Relaxed structures: TiAl3

Superlattices of TiAl3 and TiPt3 were built with (111) interfaces. Each has n planes of Al and then n of Pt, and n was varied. Each stands free: its atoms and lattice relaxed, so the two kinds of layer share one in-plane lattice. The two pure crystals are given unstrained, in the same structure.

TiAl3 (Pm-3m), relaxed in rev-vdW-DF2 (VASP):
{"group": "Pm-3m", "cell": {"a": 3.966}, "sites": [["Al", "3c", 0, 0.5, 0.5], ["Ti", "1a", 0, 0, 0]]}

TiAl3 (Pm-3m), relaxed in r2SCAN+SOC (our DFT code):
{"group": "Pm-3m", "cell": {"a": 3.955}, "sites": [["Al", "3c", 0, 0.5, 0.5], ["Ti", "1a", 0, 0, 0]]}

TiAl3 (Pm-3m), relaxed in HSEsol (our DFT code):
{"group": "Pm-3m", "cell": {"a": 3.933}, "sites": [["Al", "3c", 0, 0.5, 0.5], ["Ti", "1a", 0, 0, 0]]}

Ti2Al3Pt3 (R-3m), 1 + 1 superlattice, relaxed in PBEsol (our DFT code):
{"group": "R-3m", "cell": {"a": 5.589, "c": 13.219}, "sites": [["Al", "9d", 0, 0.5, 0.5], ["Pt", "9e", 0, 0.5, 0], ["Ti", "3a", 0, 0, 0], ["Ti", "3b", 0, 0, 0.5]]}

Ti2Al3Pt3 (R-3m), 1 + 1 superlattice, relaxed in rev-vdW-DF2 (VASP):
{"group": "R-3m", "cell": {"a": 5.63, "c": 13.268}, "sites": [["Al", "9d", 0, 0.5, 0.5], ["Pt", "9e", 0, 0.5, 0], ["Ti", "3a", 0, 0, 0], ["Ti", "3b", 0, 0, 0.5]]}

Ti2Al3Pt3 (R-3m), 1 + 1 superlattice, relaxed in r2SCAN+SOC (our DFT code):
{"group": "R-3m", "cell": {"a": 5.617, "c": 13.23}, "sites": [["Al", "9d", 0, 0.5, 0.5], ["Pt", "9e", 0, 0.5, 0], ["Ti", "3a", 0, 0, 0], ["Ti", "3b", 0, 0, 0.5]]}

Ti2Al3Pt3 (R-3m), 1 + 1 superlattice, relaxed in HSEsol (our DFT code):
{"group": "R-3m", "cell": {"a": 5.573, "c": 13.128}, "sites": [["Al", "9d", 0, 0.5, 0.5], ["Pt", "9e", 0, 0.5, 0], ["Ti", "3a", 0, 0, 0], ["Ti", "3b", 0, 0, 0.5]]}

Ti2Al3Pt3 (R-3m), 1 + 1 superlattice, relaxed in HSE06 (our DFT code):
{"group": "R-3m", "cell": {"a": 5.616, "c": 13.194}, "sites": [["Al", "9d", 0, 0.5, 0.5], ["Pt", "9e", 0, 0.5, 0], ["Ti", "3a", 0, 0, 0], ["Ti", "3b", 0, 0, 0.5]]}

Ti2Al3Pt3 (R-3m), 2 + 2 superlattice, relaxed in r2SCAN (our DFT code):
{"group": "R-3m", "cell": {"a": 5.569, "c": 27.225}, "sites": [["Al", "18h", 0.0009, 0.5004, 0.1205], ["Pt", "18h", 0.0081, 0.504, 0.6221], ["Ti", "6c", 0, 0, 0.1327], ["Ti", "6c", 0, 0, 0.3673]]}

Ti2Al3Pt3 (R-3m), 2 + 2 superlattice, relaxed in PBEsol (our DFT code):
{"group": "R-3m", "cell": {"a": 5.544, "c": 27.128}, "sites": [["Al", "18h", 0.0004, 0.5002, 0.1205], ["Pt", "18h", 0.0077, 0.5039, 0.6226], ["Ti", "6c", 0, 0, 0.1326], ["Ti", "6c", 0, 0, 0.3675]]}

Ti2Al3Pt3 (R-3m), 2 + 2 superlattice, relaxed in r2SCAN+SOC (our DFT code):
{"group": "R-3m", "cell": {"a": 5.564, "c": 27.204}, "sites": [["Al", "18h", 0.0007, 0.5003, 0.1205], ["Pt", "18h", 0.0082, 0.5041, 0.6222], ["Ti", "6c", 0, 0, 0.1325], ["Ti", "6c", 0, 0, 0.3674]]}

Ti2Al3Pt3 (R-3m), 2 + 2 superlattice, relaxed in HSEsol (our DFT code):
{"group": "R-3m", "cell": {"a": 5.517, "c": 27.014}, "sites": [["Al", "18h", 0.0005, 0.5002, 0.6203], ["Pt", "18h", 0.0086, 0.5043, 0.1226], ["Ti", "6c", 0, 0, 0.1326], ["Ti", "6c", 0, 0, 0.3671]]}

Ti2Al3Pt3 (R-3m), 2 + 2 superlattice, relaxed in HSE06 (our DFT code):
{"group": "R-3m", "cell": {"a": 5.554, "c": 27.207}, "sites": [["Al", "18h", 0.0009, 0.5005, 0.6202], ["Pt", "18h", 0.0086, 0.5043, 0.1224], ["Ti", "6c", 0, 0, 0.1328], ["Ti", "6c", 0, 0, 0.3668]]}

TiPt3 (Pm-3m), relaxed in rev-vdW-DF2 (VASP):
{"group": "Pm-3m", "cell": {"a": 3.927}, "sites": [["Pt", "3c", 0, 0.5, 0.5], ["Ti", "1a", 0, 0, 0]]}

TiPt3 (Pm-3m), relaxed in r2SCAN+SOC (our DFT code):
{"group": "Pm-3m", "cell": {"a": 3.918}, "sites": [["Pt", "3c", 0, 0.5, 0.5], ["Ti", "1a", 0, 0, 0]]}

TiPt3 (Pm-3m), relaxed in HSEsol (our DFT code):
{"group": "Pm-3m", "cell": {"a": 3.881}, "sites": [["Pt", "3c", 0, 0.5, 0.5], ["Ti", "1a", 0, 0, 0]]}
